Relaxed structures from a DFT study of these cases:
- Al in place of one Co atom 0.1 Å below the Co/Si-terminated CoSi(100) surface
- Al in place of one Co atom 0.9 Å below the Co/Si-terminated CoSi(100) surface
- Al in place of one Co atom 3.0 Å below the Co/Si-terminated CoSi(100) surface
- Al in place of one Co atom 4.3 Å below the Co/Si-terminated CoSi(100) surface

They can include metastable forms, forms that only their symmetry keeps from distorting, and reference structures, such as a clean host or a free molecule. Many lattices were held, and may come from another functional. Learned potentials proposed many of the starting structures, and made any amorphous part.

A slab (1 Al, 39 Co and 40 Si atoms), relaxed in rev-vdW-DF2 with the first 24 atoms held:
80
Lattice="8.833 0 0 0 8.833 0 0 0 23.3" pbc="T T F"
Co 3.776 1.568 5.5
Co 8.193 1.568 5.5
Co 3.776 5.985 5.5
Co 8.193 5.985 5.5
Si 2.903 3.722 5.555
Si 7.319 3.722 5.555
Si 2.903 8.139 5.555
Si 7.319 8.139 5.555
Si 1.514 1.514 6.374
Si 5.93 1.514 6.374
Co 0.64 3.776 6.428
Co 5.056 3.776 6.428
Si 1.514 5.93 6.374
Si 5.93 5.93 6.374
Co 0.64 8.193 6.428
Co 5.056 8.193 6.428
Co 2.848 2.848 7.708
Co 7.265 2.848 7.708
Co 2.848 7.265 7.708
Co 7.265 7.265 7.708
Si 3.722 0.695 7.763
Si 8.139 0.695 7.763
Si 3.722 5.111 7.763
Si 8.139 5.111 7.763
Co 1.574 0.629 8.63
Co 5.993 0.629 8.634
Si 0.686 2.892 8.561
Si 5.107 2.892 8.563
Co 1.574 5.051 8.631
Co 5.992 5.052 8.633
Si 0.687 7.307 8.567
Si 5.104 7.309 8.566
Co 3.779 1.551 9.919
Co 8.195 1.553 9.923
Co 3.775 5.973 9.925
Co 8.194 5.973 9.93
Si 2.909 3.712 9.96
Si 7.319 3.712 9.97
Si 2.901 8.122 9.975
Si 7.32 8.125 9.979
Si 1.517 1.5 10.771
Si 5.933 1.501 10.786
Co 0.643 3.772 10.817
Co 5.06 3.759 10.82
Si 1.513 5.917 10.793
Si 5.932 5.927 10.786
Co 0.642 8.17 10.84
Co 5.056 8.175 10.837
Co 2.856 2.843 12.098
Co 7.265 2.838 12.118
Co 2.825 7.244 12.133
Co 7.275 7.257 12.134
Si 3.726 0.669 12.188
Si 8.141 0.665 12.212
Si 3.719 5.095 12.189
Si 8.15 5.088 12.222
Si 0.705 2.859 12.924
Co 1.573 0.643 12.995
Co 5.996 0.653 13.028
Si 5.102 2.886 12.978
Co 5.972 5.082 12.996
Si 0.686 7.286 13.02
Si 5.123 7.313 13.007
Co 1.561 4.995 13.094
Co 3.726 1.568 14.314
Co 8.24 1.643 14.339
Co 3.745 5.994 14.319
Si 7.191 3.706 14.425
Co 8.195 5.917 14.383
Si 2.946 3.738 14.48
Si 2.917 8.17 14.525
Si 7.314 8.15 14.55
Co 5.08 3.771 15.107
Co 0.662 8.21 15.109
Co 5.119 8.199 15.12
Si 1.562 1.461 15.202
Si 5.893 1.58 15.203
Si 5.908 5.985 15.192
Si 1.592 6.155 15.265
Al 0.559 3.885 15.46

A slab (1 Al, 39 Co and 40 Si atoms), relaxed in rev-vdW-DF2 with the first 24 atoms held:
80
Lattice="8.833 0 0 0 8.833 0 0 0 23.3" pbc="T T F"
Co 3.776 1.568 5.5
Co 8.193 1.568 5.5
Co 3.776 5.985 5.5
Co 8.193 5.985 5.5
Si 2.903 3.722 5.555
Si 7.319 3.722 5.555
Si 2.903 8.139 5.555
Si 7.319 8.139 5.555
Si 1.514 1.514 6.374
Si 5.93 1.514 6.374
Co 0.64 3.776 6.428
Co 5.056 3.776 6.428
Si 1.514 5.93 6.374
Si 5.93 5.93 6.374
Co 0.64 8.193 6.428
Co 5.056 8.193 6.428
Co 2.848 2.848 7.708
Co 7.265 2.848 7.708
Co 2.848 7.265 7.708
Co 7.265 7.265 7.708
Si 3.722 0.695 7.763
Si 8.139 0.695 7.763
Si 3.722 5.111 7.763
Si 8.139 5.111 7.763
Co 1.574 0.632 8.638
Co 5.993 0.631 8.626
Si 0.691 2.893 8.569
Si 5.103 2.894 8.561
Co 1.573 5.051 8.634
Co 5.991 5.051 8.628
Si 0.689 7.309 8.566
Si 5.101 7.305 8.562
Co 3.771 1.556 9.914
Co 8.202 1.551 9.923
Co 3.765 5.971 9.928
Co 8.201 5.971 9.924
Si 2.891 3.709 9.977
Si 7.325 3.711 9.965
Si 2.9 8.126 9.979
Si 7.325 8.124 9.967
Si 1.513 1.505 10.811
Si 5.934 1.507 10.764
Co 0.647 3.757 10.847
Co 5.047 3.765 10.818
Si 1.517 5.924 10.798
Si 5.925 5.921 10.777
Co 0.648 8.187 10.849
Co 5.066 8.172 10.811
Co 2.862 2.817 12.134
Co 7.259 2.831 12.099
Co 2.836 7.268 12.144
Co 7.246 7.255 12.116
Si 3.735 0.676 12.161
Si 8.136 0.662 12.183
Si 3.713 5.078 12.213
Si 8.132 5.08 12.189
Co 5.957 0.668 13.002
Si 0.738 2.882 13.041
Si 5.109 2.861 12.951
Co 1.559 5.066 13.028
Co 5.97 5.054 12.99
Si 0.68 7.314 13.009
Si 5.094 7.325 12.988
Co 1.658 0.666 13.16
Co 8.125 1.562 14.258
Co 3.762 5.981 14.329
Co 8.087 5.977 14.299
Si 7.242 3.738 14.496
Si 7.224 8.134 14.511
Al 3.653 1.505 14.72
Si 2.779 3.942 14.702
Si 2.777 7.966 14.666
Co 4.987 3.661 15.036
Co 0.586 3.774 15.138
Co 0.572 8.168 15.116
Co 5.007 8.259 15.091
Si 6.063 1.571 15.239
Si 5.885 5.984 15.157
Si 1.34 5.974 15.259
Si 1.175 1.547 15.435

A slab (1 Al, 39 Co and 40 Si atoms), relaxed in rev-vdW-DF2 with the first 24 atoms held:
80
Lattice="8.833 0 0 0 8.833 0 0 0 23.3" pbc="T T F"
Co 3.776 1.568 5.5
Co 8.193 1.568 5.5
Co 3.776 5.985 5.5
Co 8.193 5.985 5.5
Si 2.903 3.722 5.555
Si 7.319 3.722 5.555
Si 2.903 8.139 5.555
Si 7.319 8.139 5.555
Si 1.514 1.514 6.374
Si 5.93 1.514 6.374
Co 0.64 3.776 6.428
Co 5.056 3.776 6.428
Si 1.514 5.93 6.374
Si 5.93 5.93 6.374
Co 0.64 8.193 6.428
Co 5.056 8.193 6.428
Co 2.848 2.848 7.708
Co 7.265 2.848 7.708
Co 2.848 7.265 7.708
Co 7.265 7.265 7.708
Si 3.722 0.695 7.763
Si 8.139 0.695 7.763
Si 3.722 5.111 7.763
Si 8.139 5.111 7.763
Co 1.576 0.631 8.635
Co 5.992 0.629 8.631
Si 0.69 2.892 8.568
Si 5.104 2.895 8.564
Co 1.575 5.05 8.629
Co 5.992 5.048 8.631
Si 0.69 7.309 8.564
Si 5.102 7.308 8.565
Co 3.78 1.558 9.917
Co 8.202 1.55 9.922
Co 3.775 5.974 9.921
Co 8.196 5.968 9.923
Si 2.9 3.708 9.968
Si 7.32 3.706 9.973
Si 2.911 8.138 9.985
Si 7.319 8.122 9.971
Si 1.522 1.496 10.808
Si 5.931 1.504 10.775
Co 0.647 3.755 10.834
Co 5.051 3.756 10.837
Si 1.52 5.923 10.781
Si 5.924 5.914 10.786
Co 0.649 8.177 10.831
Co 5.058 8.182 10.831
Co 2.871 2.831 12.123
Co 7.247 2.824 12.111
Co 7.244 7.241 12.116
Co 2.848 7.268 12.131
Si 8.149 0.658 12.174
Si 3.733 5.097 12.191
Si 8.127 5.067 12.189
Si 3.755 0.708 12.264
Co 5.993 0.645 13.001
Si 5.059 2.809 13.022
Si 0.739 2.871 12.998
Co 5.973 5.03 13.015
Co 1.569 5.074 12.987
Si 0.679 7.302 12.978
Si 5.104 7.321 13.01
Co 1.614 0.644 13.098
Co 8.171 1.559 14.259
Co 3.758 5.97 14.321
Co 8.11 5.968 14.301
Si 7.285 3.739 14.528
Si 2.878 3.77 14.468
Si 7.243 8.116 14.543
Si 2.836 8.068 14.588
Si 6.09 1.573 15.142
Co 5.023 3.646 15.104
Co 0.661 3.79 15.066
Co 0.603 8.149 15.066
Co 5.027 8.269 15.127
Si 1.443 5.983 15.16
Si 5.884 5.969 15.178
Si 1.284 1.537 15.361
Al 3.731 1.489 15.721

A slab (1 Al, 39 Co and 40 Si atoms), relaxed in rev-vdW-DF2 with the first 24 atoms held:
80
Lattice="8.833 0 0 0 8.833 0 0 0 23.3" pbc="T T F"
Co 3.776 1.568 5.5
Co 8.193 1.568 5.5
Co 3.776 5.985 5.5
Co 8.193 5.985 5.5
Si 2.903 3.722 5.555
Si 7.319 3.722 5.555
Si 2.903 8.139 5.555
Si 7.319 8.139 5.555
Si 1.514 1.514 6.374
Si 5.93 1.514 6.374
Co 0.64 3.776 6.428
Co 5.056 3.776 6.428
Si 1.514 5.93 6.374
Si 5.93 5.93 6.374
Co 0.64 8.193 6.428
Co 5.056 8.193 6.428
Co 2.848 2.848 7.708
Co 7.265 2.848 7.708
Co 2.848 7.265 7.708
Co 7.265 7.265 7.708
Si 3.722 0.695 7.763
Si 8.139 0.695 7.763
Si 3.722 5.111 7.763
Si 8.139 5.111 7.763
Co 5.973 0.651 8.619
Si 0.687 2.891 8.56
Si 5.1 2.892 8.565
Co 6 5.039 8.63
Co 1.562 5.055 8.644
Si 0.686 7.297 8.576
Si 5.102 7.306 8.556
Co 1.571 0.613 8.654
Co 3.792 1.541 9.937
Co 8.201 1.561 9.927
Co 3.771 5.977 9.913
Si 7.317 8.144 9.871
Si 2.911 3.708 9.97
Si 7.316 3.703 9.979
Co 8.168 5.989 9.993
Si 2.92 8.133 9.967
Si 1.538 1.5 10.789
Si 5.949 1.494 10.803
Co 0.664 3.735 10.823
Co 5.057 3.755 10.844
Si 1.499 5.919 10.806
Si 5.902 5.897 10.758
Co 5.134 8.148 10.866
Co 0.545 8.171 10.937
Co 2.868 2.853 12.13
Co 2.864 7.272 12.078
Si 3.763 0.697 12.195
Si 8.237 0.842 12.235
Co 7.24 2.858 12.159
Si 8.188 4.964 12.22
Si 3.734 5.104 12.207
Al 7.298 7.326 12.285
Co 6.084 0.567 13.034
Co 1.626 0.687 13.033
Si 0.75 2.91 13.049
Si 5.124 2.925 13.026
Co 1.597 5.076 13.04
Co 6.017 5.165 12.989
Si 0.894 7.34 13.122
Si 4.945 7.348 13.083
Co 8.178 6.086 14.241
Co 3.765 1.592 14.318
Co 8.152 1.612 14.376
Co 3.693 5.989 14.365
Si 2.909 3.75 14.576
Si 7.319 3.796 14.585
Si 2.9 8.209 14.685
Si 7.309 8.246 14.862
Co 0.69 3.813 15.138
Co 5.121 3.819 15.117
Si 1.499 1.614 15.226
Si 5.901 1.602 15.207
Si 5.894 6.037 15.183
Co 0.703 8.249 15.17
Co 5.09 8.22 15.186
Si 1.465 6.009 15.261

A slab (1 Al, 39 Co and 40 Si atoms), relaxed in rev-vdW-DF2 with the first 24 atoms held:
80
Lattice="8.833 0 0 0 8.833 0 0 0 23.3" pbc="T T F"
Co 3.776 1.568 5.5
Co 8.193 1.568 5.5
Co 3.776 5.985 5.5
Co 8.193 5.985 5.5
Si 2.903 3.722 5.555
Si 7.319 3.722 5.555
Si 2.903 8.139 5.555
Si 7.319 8.139 5.555
Si 1.514 1.514 6.374
Si 5.93 1.514 6.374
Co 0.64 3.776 6.428
Co 5.056 3.776 6.428
Si 1.514 5.93 6.374
Si 5.93 5.93 6.374
Co 0.64 8.193 6.428
Co 5.056 8.193 6.428
Co 2.848 2.848 7.708
Co 7.265 2.848 7.708
Co 2.848 7.265 7.708
Co 7.265 7.265 7.708
Si 3.722 0.695 7.763
Si 8.139 0.695 7.763
Si 3.722 5.111 7.763
Si 8.139 5.111 7.763
Si 5.104 7.246 8.447
Co 1.549 0.659 8.63
Si 0.691 2.905 8.568
Si 5.087 2.874 8.561
Co 5.982 5.023 8.627
Si 0.694 7.292 8.55
Co 5.977 0.562 8.748
Co 1.601 5.059 8.661
Co 8.203 1.567 9.94
Co 8.221 5.951 9.944
Si 7.466 8.126 9.918
Co 3.798 1.484 9.975
Si 2.897 3.704 9.984
Si 7.352 3.71 9.967
Co 3.863 6.084 9.96
Si 2.766 8.137 9.958
Si 1.505 1.522 10.826
Si 5.963 1.657 10.812
Co 5.016 3.761 10.841
Si 6.009 5.771 10.806
Si 1.536 5.927 10.83
Co 0.653 3.775 10.852
Co 0.648 8.177 10.893
Al 5.079 8.16 10.86
Co 2.828 2.876 12.15
Co 2.912 7.311 12.134
Co 7.142 7.278 12.061
Si 8.113 0.69 12.222
Co 7.267 2.892 12.172
Si 3.736 5.128 12.247
Si 8.152 5.116 12.237
Si 3.662 0.744 12.299
Co 5.936 0.639 12.979
Si 0.689 2.928 13.04
Si 5.093 2.922 13.049
Co 1.576 5.107 13.046
Si 0.706 7.334 13.05
Co 1.542 0.673 13.067
Co 5.984 5.085 13.071
Si 5.109 7.297 13.213
Co 8.121 1.593 14.333
Co 8.122 6.042 14.325
Co 3.716 1.608 14.388
Co 3.692 5.993 14.399
Si 2.876 3.765 14.596
Si 7.295 3.768 14.579
Si 2.882 8.196 14.632
Si 7.287 8.207 14.604
Co 0.658 3.823 15.142
Co 0.662 8.236 15.148
Si 1.441 1.617 15.231
Si 5.888 1.611 15.226
Co 5.088 3.806 15.162
Si 1.438 6.036 15.228
Co 5.093 8.244 15.225
Si 5.877 6.005 15.289
